Relaxed structures from a DFT study of an adatom of S on free-standing monolayer 1T-SnS2

They can include metastable forms and reference structures, such as a clean host or a free molecule. Learned potentials proposed many of the starting structures, and made any amorphous part.

A slab (S73Sn36, charge +1, net moment 1 μB), relaxed in HSE06:
109
Lattice="21.9573 0 0 -10.9787 19.0156 0 0 0 19" pbc="T T F"
S 9.126 1.054 7.491
S 12.797 1.056 7.457
S 16.466 1.056 7.483
S 7.327 4.233 7.511
S 10.983 4.234 7.468
S 14.636 4.239 7.473
S 18.302 4.242 7.548
S 5.498 7.399 7.513
S 9.161 7.402 7.482
S 12.824 7.405 7.487
S 16.495 7.393 7.538
S -3.648 10.545 7.541
S -0.008 10.53 7.542
S 3.644 10.546 7.496
S 7.327 10.564 7.469
S 10.995 10.572 7.486
S 14.651 10.571 7.515
S -1.845 13.724 7.505
S 1.812 13.717 7.475
S 5.481 13.723 7.457
S 9.158 13.725 7.47
S -5.499 13.751 7.537
S 12.82 13.758 7.533
S -3.692 16.912 7.536
S -0.022 16.895 7.473
S 3.647 16.896 7.456
S 7.316 16.903 7.481
S 10.994 16.903 7.547
S 5.436 1.057 7.617
S -1.791 7.337 7.639
S 1.803 7.349 7.622
S -7.35 16.966 7.633
S 20.143 1.067 7.652
S 3.657 4.226 7.657
S 1.754 1.168 7.915
S 0.058 4.105 7.916
Sn 9.183 3.172 8.936
Sn 12.797 3.167 8.915
Sn 16.401 3.169 8.935
Sn 10.993 6.348 8.932
Sn 5.508 9.537 8.939
Sn 9.164 9.516 8.932
Sn 12.815 9.512 8.95
Sn 3.651 12.674 8.92
Sn 7.311 12.668 8.914
Sn 10.985 12.667 8.949
Sn -1.834 15.842 8.95
Sn 1.814 15.838 8.912
Sn 5.463 15.826 8.907
Sn 9.115 15.79 8.931
Sn -0.007 19.01 8.917
Sn 3.628 19.003 8.907
Sn 7.33 0.001 8.99
Sn 5.586 3.189 9.027
Sn 14.632 6.35 8.952
Sn 3.725 6.412 9.03
Sn 7.357 6.361 8.959
Sn 18.279 6.36 9.047
Sn -5.491 9.514 8.982
Sn -1.829 9.512 9.021
Sn 1.836 9.517 8.996
Sn -7.314 12.673 8.978
Sn -3.659 12.677 8.973
Sn -0.006 12.675 8.953
Sn -5.486 15.845 9.014
Sn 12.817 15.82 9.04
Sn 7.258 18.98 8.96
Sn 19.972 3.192 9.063
Sn 10.921 18.873 9.066
Sn 3.681 -0.001 9.174
Sn 0.01 6.357 9.179
Sn 2.032 3.285 9.309
S 7.409 2.12 10.438
S 10.999 2.106 10.376
S 14.605 2.097 10.375
S 9.183 5.289 10.39
S 12.811 5.275 10.381
S 16.437 5.262 10.422
S 3.711 8.525 10.443
S 7.342 8.478 10.391
S 10.986 8.456 10.388
S 14.633 8.451 10.414
S -5.487 11.624 10.429
S -1.827 11.638 10.432
S 1.835 11.641 10.407
S 5.495 11.643 10.378
S 9.144 11.628 10.379
S 12.805 11.619 10.411
S -3.645 14.786 10.429
S 0.003 14.793 10.389
S 3.647 14.787 10.365
S 7.29 14.77 10.373
S 10.947 14.774 10.417
S 5.445 17.934 10.381
S -1.811 17.955 10.403
S 1.819 17.951 10.364
S 18.17 2.086 10.452
S 5.56 5.322 10.452
S -3.671 8.465 10.471
S 0.003 8.502 10.517
S -7.313 14.775 10.465
S -5.443 17.937 10.511
S 9.059 17.86 10.451
S 3.889 2.131 10.618
S -1.875 5.254 10.563
S 1.96 5.471 10.621
S -9.193 17.932 10.559
S -0.736 1.676 11.088
S 0.898 2.64 11.544

A slab (S73Sn36), relaxed in HSE06:
109
Lattice="21.9573 0 0 -10.9787 19.0156 0 0 0 19" pbc="T T F"
S 12.789 1.05 7.408
S 10.989 4.236 7.421
S 9.167 7.406 7.439
S 7.333 10.569 7.421
S 1.796 13.711 7.445
S 5.474 13.721 7.408
S -0.037 16.886 7.445
S 3.634 16.889 7.412
S 9.12 1.045 7.457
S 16.461 1.049 7.462
S 7.318 4.229 7.485
S 14.658 4.241 7.457
S 5.491 7.393 7.485
S 12.842 7.411 7.465
S -0.017 10.529 7.543
S 3.635 10.546 7.457
S 11.009 10.586 7.465
S 14.665 10.58 7.523
S -1.855 13.719 7.508
S 9.172 13.743 7.457
S -3.699 16.906 7.542
S 7.309 16.901 7.462
S 5.436 1.047 7.627
S 18.348 4.227 7.62
S 1.794 7.355 7.627
S 16.519 7.389 7.558
S -3.645 10.546 7.56
S -5.498 13.756 7.559
S 12.829 13.781 7.557
S 11.005 16.946 7.619
S 20.125 1.055 7.697
S 3.625 4.207 7.717
S -1.782 7.332 7.68
S -7.35 16.976 7.679
S 1.771 1.181 8.001
S 0.078 4.114 8.003
Sn 9.185 3.173 8.892
Sn 12.801 3.164 8.868
Sn 16.412 3.153 8.94
Sn 11.001 6.35 8.889
Sn 14.646 6.345 8.944
Sn 7.359 6.362 8.922
Sn 5.51 9.538 8.892
Sn 9.169 9.522 8.889
Sn 12.822 9.516 8.934
Sn -0.007 12.671 8.944
Sn 3.651 12.672 8.876
Sn 7.311 12.674 8.868
Sn 10.987 12.681 8.944
Sn -1.838 15.844 8.944
Sn 1.812 15.837 8.873
Sn 5.463 15.825 8.863
Sn 9.107 15.807 8.939
Sn -0.009 19.012 8.876
Sn 3.628 19.004 8.863
Sn 7.327 0.009 8.983
Sn 5.582 3.19 9.033
Sn 3.724 6.41 9.033
Sn -5.484 9.509 8.997
Sn -1.824 9.502 9.041
Sn 1.842 9.511 8.983
Sn -7.316 12.681 8.996
Sn -3.661 12.677 8.99
Sn -5.492 15.855 9.04
Sn 7.256 18.979 8.969
Sn -3.658 6.338 9.094
Sn -9.148 15.848 9.093
Sn 3.678 0.023 9.23
Sn 20.005 3.16 9.195
Sn 0.028 6.344 9.231
Sn 10.911 18.915 9.193
Sn 2.022 3.282 9.453
S 11.001 2.111 10.328
S 14.566 2.092 10.34
S 9.197 5.295 10.344
S 12.804 5.272 10.344
S 7.354 8.488 10.344
S 5.499 11.642 10.328
S 9.138 11.622 10.343
S 7.265 14.739 10.34
S 3.643 14.781 10.32
S 5.412 17.915 10.348
S 1.813 17.95 10.32
S 7.446 2.133 10.418
S 5.599 5.346 10.442
S 16.416 5.261 10.435
S 14.625 8.449 10.409
S 10.985 8.455 10.351
S 3.741 8.553 10.418
S -5.488 11.622 10.444
S -1.821 11.642 10.44
S 1.847 11.646 10.383
S 12.8 11.611 10.408
S -3.637 14.788 10.44
S 0.01 14.796 10.369
S 10.934 14.757 10.435
S -1.8 17.962 10.383
S 18.074 2.058 10.479
S -3.674 8.473 10.495
S 0.019 8.521 10.533
S -7.308 14.767 10.494
S 8.991 17.795 10.478
S -5.42 17.941 10.532
S -1.875 5.293 10.635
S -9.162 17.915 10.634
S 3.977 2.143 10.663
S 2.016 5.544 10.664
S -0.727 1.693 10.942
S 0.9 2.641 11.592

A slab (S73Sn36), relaxed in HSE06:
109
Lattice="21.9573 0 0 -10.9787 19.0156 0 0 0 19" pbc="T T F"
S 1.859 1.073 7.1
S 5.492 1.056 7.116
S 9.149 1.057 7.11
S 12.807 1.056 7.116
S 16.44 1.074 7.101
S 20.127 1.065 7.13
S 0.001 4.23 7.12
S 3.66 4.229 7.116
S 7.319 4.226 7.112
S 10.98 4.226 7.112
S 14.638 4.229 7.117
S 18.297 4.23 7.121
S -1.83 7.396 7.11
S 1.83 7.396 7.111
S 5.49 7.395 7.111
S 9.149 7.396 7.113
S 12.809 7.396 7.112
S 16.468 7.396 7.112
S -3.66 10.564 7.106
S 0.001 10.564 7.105
S 3.66 10.565 7.111
S 7.318 10.563 7.118
S 10.981 10.563 7.118
S 14.639 10.564 7.112
S -5.488 13.733 7.11
S -1.829 13.734 7.105
S 1.83 13.734 7.109
S 5.488 13.732 7.121
S 9.15 13.701 7.103
S 12.811 13.731 7.122
S -7.316 16.902 7.12
S -3.659 16.903 7.11
S 0.001 16.903 7.11
S 3.658 16.903 7.12
S 7.315 16.9 7.132
S 10.985 16.899 7.131
Sn 0.073 0.042 8.534
Sn 18.225 0.043 8.535
Sn 9.15 15.763 8.537
Sn 7.324 -0.001 8.562
Sn 10.975 -0.001 8.562
Sn -1.829 3.172 8.578
Sn 1.834 3.188 8.577
Sn 5.492 3.171 8.565
Sn 9.149 3.17 8.561
Sn 12.806 3.171 8.566
Sn 16.464 3.188 8.578
Sn -3.658 6.343 8.565
Sn 0 6.343 8.563
Sn 3.661 6.343 8.563
Sn 7.32 6.339 8.562
Sn 10.979 6.339 8.563
Sn 14.637 6.343 8.564
Sn -5.488 9.509 8.559
Sn -1.829 9.51 8.555
Sn 1.829 9.509 8.557
Sn 5.487 9.505 8.564
Sn 9.149 9.505 8.567
Sn 12.812 9.505 8.565
Sn -7.315 12.676 8.565
Sn -3.658 12.677 8.555
Sn -0.001 12.677 8.554
Sn 3.656 12.677 8.563
Sn 7.306 12.664 8.579
Sn 10.993 12.664 8.579
Sn -9.146 15.846 8.579
Sn -5.486 15.844 8.563
Sn -1.829 15.846 8.556
Sn 1.827 15.844 8.562
Sn 5.488 15.846 8.579
Sn -7.301 19.011 8.577
Sn 3.642 19.011 8.577
S 0.014 2.133 10.026
S 3.665 2.116 10.016
S 7.322 2.113 10.012
S 10.976 2.113 10.013
S 14.633 2.116 10.017
S 18.286 2.133 10.027
S -1.829 5.291 10.018
S 1.835 5.296 10.02
S 5.491 5.284 10.013
S 9.149 5.282 10.012
S 12.807 5.284 10.014
S 16.464 5.296 10.021
S 7.318 8.449 10.014
S 10.98 8.449 10.014
S -3.658 8.457 10.01
S 0 8.457 10.009
S 3.658 8.453 10.013
S 14.641 8.453 10.014
S -5.484 11.62 10.01
S -1.829 11.621 10.006
S 1.826 11.62 10.009
S 5.48 11.61 10.021
S 9.149 11.615 10.018
S 12.818 11.61 10.022
S -7.311 14.786 10.019
S -3.655 14.788 10.009
S -0.003 14.788 10.008
S 3.652 14.786 10.018
S 7.308 14.77 10.027
S 10.99 14.77 10.028
S -9.125 17.961 10.026
S -5.475 17.957 10.019
S -1.829 17.957 10.012
S 1.816 17.957 10.019
S 5.466 17.961 10.027
S 9.15 17.96 9.964
S 9.155 17.964 11.9

A slab (S73Sn36, charge -1, net moment 1 μB), relaxed in r2SCAN+rVV10:
109
Lattice="21.931 0 0 -10.9655 18.9928 0 0 0 19" pbc="T T F"
S 5.479 7.364 7.45
S 7.314 10.529 7.413
S 10.967 10.507 7.425
S 14.621 10.529 7.415
S -3.656 10.558 7.412
S 0.001 10.578 7.422
S 3.659 10.558 7.409
S -5.491 13.744 7.449
S 5.495 13.745 7.447
S -1.82 13.755 7.447
S 1.822 13.755 7.447
S 9.106 1.051 7.547
S 12.828 1.052 7.548
S 7.28 4.165 7.547
S 10.967 4.185 7.515
S 14.654 4.165 7.549
S 9.146 7.346 7.458
S 12.788 7.346 7.459
S -1.831 7.4 7.462
S 1.834 7.4 7.46
S 16.454 7.364 7.453
S 9.131 13.707 7.458
S 12.803 13.707 7.459
S -3.674 16.909 7.532
S 0.001 16.894 7.502
S 3.677 16.91 7.532
S 3.633 4.178 7.606
S 18.3 4.179 7.608
S -7.327 16.918 7.599
S 7.33 16.918 7.598
S 5.417 1.048 7.658
S 16.516 1.049 7.66
S 0.001 4.217 7.68
S 10.968 16.911 7.675
S 1.684 1.05 7.968
S 20.25 1.05 7.968
Sn 10.967 6.31 8.946
Sn 3.673 6.384 8.95
Sn -5.482 9.501 8.886
Sn -1.832 9.527 8.889
Sn 1.835 9.527 8.887
Sn 5.485 9.501 8.883
Sn 9.138 9.465 8.898
Sn 12.796 9.465 8.9
Sn 7.298 12.623 8.894
Sn 10.967 12.607 8.917
Sn 14.637 12.623 8.896
Sn -3.656 12.669 8.896
Sn 0.002 12.679 8.899
Sn 3.659 12.669 8.894
Sn 9.136 3.156 9.004
Sn 12.797 3.156 9.005
Sn 7.313 6.316 8.955
Sn 14.621 6.316 8.957
Sn -3.669 6.384 8.952
Sn 0.002 6.402 8.983
Sn 9.113 15.728 9.015
Sn 12.821 15.728 9.015
Sn -5.488 15.813 8.985
Sn -1.829 15.833 8.958
Sn 1.832 15.833 8.957
Sn 5.491 15.813 8.984
Sn -3.664 18.987 9.043
Sn 0.001 18.99 8.998
Sn 3.667 18.987 9.043
Sn 5.48 3.161 9.097
Sn 16.453 3.161 9.099
Sn -1.877 3.274 9.192
Sn 1.88 3.274 9.192
Sn -7.322 18.964 9.219
Sn 7.325 18.964 9.219
Sn 10.967 18.762 9.423
S 9.154 5.278 10.437
S 12.78 5.278 10.438
S 10.966 8.43 10.379
S -3.675 8.507 10.376
S 0.002 8.535 10.387
S 3.679 8.508 10.373
S 7.306 8.456 10.373
S 14.627 8.456 10.376
S -5.482 11.582 10.359
S -1.82 11.621 10.362
S 1.824 11.621 10.36
S 5.485 11.582 10.357
S 9.118 11.552 10.364
S 12.815 11.552 10.365
S -7.27 14.649 10.431
S 7.274 14.649 10.43
S 10.967 14.649 10.445
S -3.646 14.754 10.412
S 0.002 14.761 10.404
S 3.649 14.754 10.411
S 7.334 2.107 10.516
S 10.967 2.115 10.47
S 14.6 2.107 10.517
S 5.481 5.322 10.462
S 16.453 5.322 10.464
S -1.898 5.489 10.506
S 1.902 5.489 10.504
S -5.428 17.879 10.548
S -1.824 17.914 10.466
S 1.827 17.913 10.466
S 5.431 17.879 10.548
S 3.682 2.15 10.653
S 18.252 2.15 10.653
S -9.023 17.636 10.662
S 9.027 17.636 10.662
S 0.003 2.947 10.963
S 0.002 1.054 11.591

A slab (S73Sn36, charge -1, net moment 1 μB), relaxed in r2SCAN+rVV10:
109
Lattice="21.931 0 0 -10.9655 18.9928 0 0 0 19" pbc="T T F"
S 1.867 1.085 7.092
S 5.491 1.054 7.123
S 9.139 1.065 7.124
S 12.787 1.054 7.122
S 16.411 1.085 7.092
S 20.104 1.065 7.107
S 0.013 4.243 7.116
S 3.652 4.242 7.12
S 7.322 4.237 7.122
S 10.956 4.237 7.121
S 14.626 4.241 7.119
S 18.265 4.243 7.115
S -1.826 7.401 7.119
S 1.83 7.39 7.121
S 5.485 7.397 7.125
S 9.139 7.386 7.124
S 12.793 7.397 7.124
S 16.448 7.39 7.12
S -3.645 10.568 7.123
S -0.007 10.568 7.124
S 3.664 10.566 7.128
S 7.299 10.562 7.129
S 10.978 10.562 7.128
S 14.614 10.566 7.126
S -5.479 13.726 7.127
S -1.826 13.717 7.126
S 1.826 13.726 7.128
S 5.479 13.711 7.128
S 9.139 13.683 7.1
S 12.798 13.711 7.127
S -7.293 16.895 7.124
S -3.66 16.896 7.127
S 0.007 16.896 7.127
S 3.64 16.895 7.125
S 7.31 16.89 7.113
S 10.968 16.89 7.113
Sn 0.077 0.054 8.527
Sn 18.201 0.054 8.527
Sn 9.139 15.75 8.532
Sn 3.675 0.005 8.596
Sn 7.316 0.009 8.594
Sn 10.962 0.009 8.594
Sn 14.603 0.005 8.596
Sn -1.826 3.175 8.583
Sn 1.834 3.194 8.591
Sn 5.487 3.177 8.59
Sn 9.139 3.176 8.591
Sn 12.791 3.177 8.589
Sn 16.445 3.194 8.59
Sn -3.653 6.344 8.585
Sn 0 6.344 8.586
Sn 3.658 6.345 8.591
Sn 7.312 6.341 8.593
Sn 10.966 6.341 8.592
Sn 14.62 6.345 8.589
Sn -5.481 9.507 8.59
Sn -1.826 9.508 8.589
Sn 1.828 9.507 8.592
Sn 5.481 9.503 8.597
Sn 9.139 9.503 8.597
Sn 12.797 9.503 8.595
Sn -7.306 12.671 8.595
Sn -3.653 12.672 8.594
Sn 0 12.672 8.594
Sn 3.653 12.672 8.597
Sn 7.298 12.659 8.602
Sn 10.98 12.658 8.601
Sn -9.137 15.838 8.594
Sn -5.48 15.835 8.595
Sn -1.827 15.837 8.595
Sn 1.827 15.835 8.595
Sn 5.484 15.838 8.594
S 0.02 2.13 10.05
S 18.258 2.13 10.05
S 9.139 17.949 9.967
S 3.649 2.118 10.053
S 7.322 2.117 10.059
S 10.956 2.117 10.059
S 14.629 2.118 10.052
S -1.827 5.297 10.051
S 1.832 5.294 10.057
S 5.485 5.297 10.059
S 9.139 5.285 10.058
S 12.794 5.297 10.057
S 16.446 5.294 10.056
S -3.645 8.447 10.056
S -0.009 8.447 10.057
S 3.663 8.445 10.063
S 7.302 8.443 10.063
S 10.977 8.443 10.062
S 14.615 8.445 10.061
S -5.48 11.625 10.062
S -1.827 11.615 10.06
S 1.826 11.625 10.063
S 5.478 11.608 10.068
S 9.139 11.624 10.062
S 12.8 11.608 10.066
S -7.299 14.777 10.062
S -3.662 14.776 10.063
S 0.008 14.776 10.064
S 3.646 14.777 10.063
S 7.314 14.762 10.06
S 10.964 14.762 10.059
S -5.472 17.948 10.063
S 1.819 17.948 10.064
S -9.121 17.962 10.055
S -1.827 17.958 10.064
S 5.468 17.963 10.056
S 9.141 17.954 11.908

A slab (S73Sn36, charge -1, net moment 1 μB), relaxed in r2SCAN+rVV10:
109
Lattice="21.931 0 0 -10.9655 18.9928 0 0 0 19" pbc="T T F"
S 12.783 1.056 7.403
S 10.979 4.234 7.411
S 14.64 4.229 7.441
S 9.172 7.408 7.425
S 12.821 7.413 7.449
S 3.635 10.528 7.449
S 7.328 10.56 7.411
S 11.001 10.567 7.45
S 1.79 13.704 7.443
S 5.477 13.711 7.403
S 9.153 13.733 7.443
S -0.032 16.86 7.444
S 3.63 16.87 7.412
S 9.106 1.053 7.451
S 16.434 1.054 7.45
S 7.32 4.219 7.466
S 5.485 7.397 7.466
S 16.512 7.389 7.539
S -3.634 10.527 7.543
S -0.013 10.521 7.533
S 14.651 10.572 7.506
S -1.839 13.713 7.501
S -5.496 13.752 7.545
S 12.825 13.775 7.542
S -3.69 16.89 7.535
S 7.301 16.873 7.451
S 5.442 1.056 7.609
S 18.325 4.224 7.599
S 1.807 7.353 7.606
S 10.991 16.927 7.603
S 20.109 1.06 7.675
S 3.631 4.208 7.687
S -1.786 7.333 7.657
S -7.338 16.948 7.662
S 1.761 1.186 7.975
S 0.08 4.099 7.972
Sn 10.958 0 8.892
Sn 9.178 3.174 8.899
Sn 12.789 3.165 8.876
Sn 16.394 3.154 8.94
Sn 10.992 6.347 8.894
Sn 14.632 6.341 8.944
Sn 7.357 6.36 8.923
Sn 5.508 9.529 8.898
Sn 9.163 9.515 8.894
Sn 12.811 9.509 8.936
Sn 3.649 12.658 8.891
Sn 7.306 12.661 8.877
Sn 10.978 12.669 8.947
Sn 1.812 15.82 8.893
Sn 5.459 15.809 8.878
Sn 9.099 15.788 8.942
Sn 3.625 18.984 8.877
Sn 7.319 0.015 8.991
Sn 5.582 3.193 9.027
Sn 3.727 6.405 9.026
Sn -5.474 9.5 8.996
Sn -1.819 9.492 9.042
Sn 1.843 9.499 8.989
Sn -7.305 12.671 8.998
Sn -3.654 12.665 8.995
Sn -0.004 12.658 8.956
Sn -5.484 15.841 9.045
Sn -1.835 15.829 8.957
Sn 7.249 18.959 8.972
Sn -3.651 6.332 9.09
Sn -9.137 15.835 9.095
Sn 3.672 0.027 9.228
Sn 19.983 3.158 9.188
Sn 0.03 6.335 9.223
Sn 10.896 18.896 9.192
Sn 2.027 3.282 9.433
S 7.438 2.14 10.439
S 10.99 2.125 10.356
S 14.554 2.097 10.364
S 9.198 5.287 10.366
S 12.784 5.266 10.366
S 10.977 8.45 10.372
S 3.741 8.539 10.437
S 7.348 8.491 10.366
S 14.61 8.454 10.427
S 1.839 11.626 10.411
S 5.505 11.622 10.355
S 9.123 11.607 10.367
S 12.797 11.594 10.429
S 7.263 14.722 10.365
S 0.011 14.78 10.401
S 3.641 14.773 10.354
S -1.806 17.941 10.413
S 1.82 17.928 10.354
S 5.401 17.893 10.376
S 18.054 2.068 10.496
S 5.59 5.34 10.456
S 16.408 5.251 10.453
S -3.667 8.463 10.51
S -5.49 11.604 10.464
S -1.81 11.622 10.464
S -7.299 14.754 10.514
S -3.634 14.783 10.465
S 10.922 14.752 10.456
S 8.986 17.768 10.498
S 0.021 8.519 10.55
S -5.406 17.92 10.554
S 3.972 2.164 10.673
S -1.88 5.279 10.651
S 2.029 5.525 10.672
S -9.163 17.895 10.655
S -0.73 1.692 10.961
S 0.911 2.63 11.597

A slab (S73Sn36, charge -2), relaxed in r2SCAN+rVV10:
109
Lattice="21.931 0 0 -10.9655 18.9928 0 0 0 19" pbc="T T F"
S 12.786 1.059 7.403
S 10.975 4.227 7.414
S 5.469 7.389 7.443
S 9.182 7.402 7.411
S 3.625 10.508 7.414
S 7.326 10.553 7.382
S 11.005 10.551 7.446
S 1.769 13.704 7.412
S 5.482 13.715 7.372
S 9.146 13.738 7.434
S -0.044 16.848 7.429
S 3.625 16.872 7.397
S 9.086 1.051 7.45
S 16.426 1.059 7.47
S 7.312 4.197 7.461
S 14.639 4.215 7.461
S 12.813 7.41 7.461
S -0.03 10.508 7.52
S 14.647 10.564 7.523
S -1.846 13.709 7.491
S -3.705 16.884 7.54
S 7.302 16.87 7.455
S 5.438 1.054 7.619
S 18.317 4.216 7.634
S 1.801 7.339 7.6
S 16.514 7.383 7.564
S -3.644 10.506 7.556
S -5.514 13.751 7.559
S 12.831 13.775 7.553
S 10.985 16.925 7.62
S 20.108 1.062 7.707
S 3.62 4.197 7.691
S -1.807 7.325 7.678
S -7.344 16.932 7.679
S 1.742 1.185 8
S 0.067 4.079 8.001
Sn 9.17 3.167 8.901
Sn 12.78 3.16 8.886
Sn 10.986 6.34 8.898
Sn 7.352 6.354 8.91
Sn 5.502 9.521 8.864
Sn 9.159 9.507 8.877
Sn 12.805 9.501 8.949
Sn -0.012 12.65 8.936
Sn 3.642 12.65 8.851
Sn 7.301 12.653 8.851
Sn 1.804 15.813 8.869
Sn 5.452 15.802 8.862
Sn -0.016 18.986 8.887
Sn 3.618 18.978 8.88
Sn 7.311 0.008 8.999
Sn 16.383 3.148 8.973
Sn 5.575 3.188 9.031
Sn 14.624 6.335 8.971
Sn 3.722 6.397 9.017
Sn -5.481 9.493 9.019
Sn 1.836 9.491 8.967
Sn -7.31 12.663 9.015
Sn -3.661 12.657 9.004
Sn 10.972 12.661 8.95
Sn -1.842 15.821 8.951
Sn 9.093 15.78 8.95
Sn 7.242 18.953 9
Sn 18.272 6.324 9.123
Sn -1.825 9.483 9.052
Sn -5.491 15.834 9.062
Sn 12.788 15.825 9.112
Sn 19.973 3.151 9.228
Sn 0.024 6.328 9.244
Sn 10.889 18.887 9.218
Sn 3.665 0.02 9.254
Sn 2.021 3.278 9.456
S 7.336 8.498 10.345
S 5.501 11.611 10.321
S 3.631 14.766 10.327
S 1.819 17.907 10.346
S 7.433 2.135 10.445
S 10.98 2.122 10.36
S 14.539 2.083 10.382
S 5.58 5.338 10.45
S 9.196 5.277 10.365
S 12.763 5.253 10.382
S 10.963 8.444 10.374
S 3.74 8.539 10.415
S 1.832 11.618 10.384
S 9.099 11.593 10.355
S 12.795 11.58 10.442
S 7.249 14.707 10.354
S 0.012 14.77 10.384
S -1.815 17.927 10.414
S 5.38 17.871 10.382
S 18.042 2.066 10.532
S 16.404 5.24 10.486
S -3.666 8.46 10.536
S 14.599 8.458 10.452
S -5.502 11.594 10.485
S -1.797 11.614 10.465
S -7.302 14.745 10.534
S 10.91 14.747 10.467
S -3.633 14.785 10.474
S 8.985 17.749 10.521
S 0.024 8.532 10.555
S -5.395 17.907 10.573
S 3.969 2.179 10.693
S -1.896 5.269 10.688
S 2.042 5.52 10.684
S -9.183 17.873 10.682
S -0.737 1.68 10.997
S 0.903 2.632 11.628

A slab (S73Sn36, charge -2), relaxed in r2SCAN+rVV10:
109
Lattice="21.931 0 0 -10.9655 18.9928 0 0 0 19" pbc="T T F"
S 1.862 1.094 7.083
S 5.488 1.053 7.102
S 9.139 1.075 7.103
S 12.788 1.053 7.103
S 16.414 1.094 7.084
S 20.104 1.058 7.105
S 7.33 4.25 7.101
S 10.947 4.25 7.102
S 0.021 4.255 7.107
S 3.64 4.255 7.103
S 14.637 4.254 7.105
S 18.255 4.254 7.108
S -1.827 7.406 7.106
S 1.828 7.385 7.104
S 5.483 7.403 7.103
S 9.139 7.381 7.101
S 12.793 7.403 7.104
S 16.449 7.385 7.105
S -3.637 10.579 7.098
S -0.017 10.579 7.098
S 3.672 10.579 7.101
S 7.29 10.575 7.101
S 10.986 10.575 7.101
S 14.604 10.579 7.101
S -5.481 13.735 7.1
S -1.827 13.715 7.096
S 1.827 13.735 7.101
S 5.481 13.713 7.104
S 9.138 13.698 7.083
S 12.795 13.713 7.104
S -7.289 16.911 7.104
S -3.672 16.911 7.099
S 0.018 16.912 7.1
S 3.634 16.911 7.105
S 7.326 16.909 7.107
S 10.95 16.909 7.106
Sn 0.077 0.063 8.527
Sn 18.2 0.063 8.528
Sn 9.138 15.758 8.532
Sn 3.674 0.014 8.58
Sn 7.316 0.018 8.572
Sn 10.961 0.018 8.573
Sn 14.602 0.014 8.582
Sn -1.827 3.183 8.582
Sn 1.834 3.203 8.581
Sn 5.486 3.186 8.573
Sn 9.138 3.184 8.573
Sn 12.79 3.185 8.575
Sn 16.443 3.202 8.583
Sn 7.311 6.349 8.573
Sn 10.965 6.349 8.574
Sn -3.654 6.352 8.578
Sn -0.001 6.352 8.577
Sn 3.657 6.354 8.575
Sn 14.619 6.353 8.576
Sn -5.482 9.515 8.571
Sn -1.827 9.516 8.571
Sn 1.828 9.515 8.571
Sn 5.481 9.51 8.572
Sn 9.138 9.51 8.572
Sn 12.796 9.51 8.572
Sn -7.308 12.68 8.571
Sn -3.654 12.68 8.567
Sn 0 12.68 8.567
Sn 3.653 12.68 8.572
Sn 7.298 12.665 8.579
Sn 10.979 12.665 8.579
Sn -9.139 15.847 8.58
Sn -5.481 15.843 8.57
Sn -1.827 15.845 8.567
Sn 1.826 15.843 8.572
Sn 5.484 15.847 8.581
S 0.033 2.135 10.049
S 3.642 2.121 10.042
S 7.331 2.118 10.043
S 10.945 2.118 10.044
S 14.635 2.12 10.043
S -1.827 5.318 10.049
S 1.834 5.304 10.048
S 5.485 5.316 10.044
S 9.138 5.294 10.041
S 12.791 5.316 10.045
S 16.443 5.304 10.049
S 7.292 8.447 10.043
S 10.985 8.447 10.043
S -3.637 8.454 10.044
S -0.017 8.454 10.044
S 3.673 8.451 10.045
S 14.604 8.451 10.045
S -5.48 11.645 10.04
S -1.827 11.626 10.036
S 1.825 11.645 10.04
S 5.477 11.615 10.044
S 9.138 11.64 10.04
S 12.8 11.615 10.044
S -7.288 14.778 10.043
S -3.671 14.778 10.039
S 0.016 14.778 10.039
S 3.634 14.778 10.045
S 7.322 14.76 10.049
S 10.954 14.76 10.048
S -9.117 17.981 10.049
S -5.471 17.954 10.044
S -1.827 17.974 10.043
S 1.816 17.954 10.045
S 5.463 17.98 10.05
S 9.138 17.958 9.971
S 18.244 2.134 10.05
S 9.137 17.969 11.917
